Relaxed crystal structures

K2FeF6 (C2/m), relaxed in r2SCAN:
{"group": "C2/m", "cell": {"a": 9.588, "b": 5.723, "c": 4.598, "beta": 90.4}, "sites": [["K", "4i", 0.3397, 0, 0.2898], ["Fe", "2a", 0, 0, 0], ["F", "4i", 0.145, 0, 0.7697], ["F", "8j", 0.0873, 0.2369, 0.2187]]}

CsFeF4 (I-42m), relaxed in r2SCAN:
{"group": "I-42m", "cell": {"a": 6.081, "c": 7.724}, "sites": [["Cs", "2a", 0, 0, 0], ["Fe", "2b", 0, 0, 0.5], ["F", "8i", 0.1699, 0.1699, 0.3603]]}

Li3FeF6 (C2/m), relaxed in r2SCAN:
{"group": "C2/m", "cell": {"a": 5.03, "b": 8.599, "c": 4.954, "beta": 110.24}, "sites": [["Fe", "2a", 0, 0, 0], ["Li", "2d", 0.5, 0, 0.5], ["Li", "4h", 0, 0.1797, 0.5], ["F", "4i", 0.2186, 0, 0.7502], ["F", "8j", 0.2406, 0.1533, 0.2682]]}

FeGaF6 (R-3), relaxed in r2SCAN:
{"group": "R-3", "cell": {"a": 5.019, "c": 13.274}, "sites": [["Fe", "3a", 0, 0, 0], ["Ga", "3b", 0, 0, 0.5], ["F", "18f", 0.6127, 0.9954, 0.249]]}
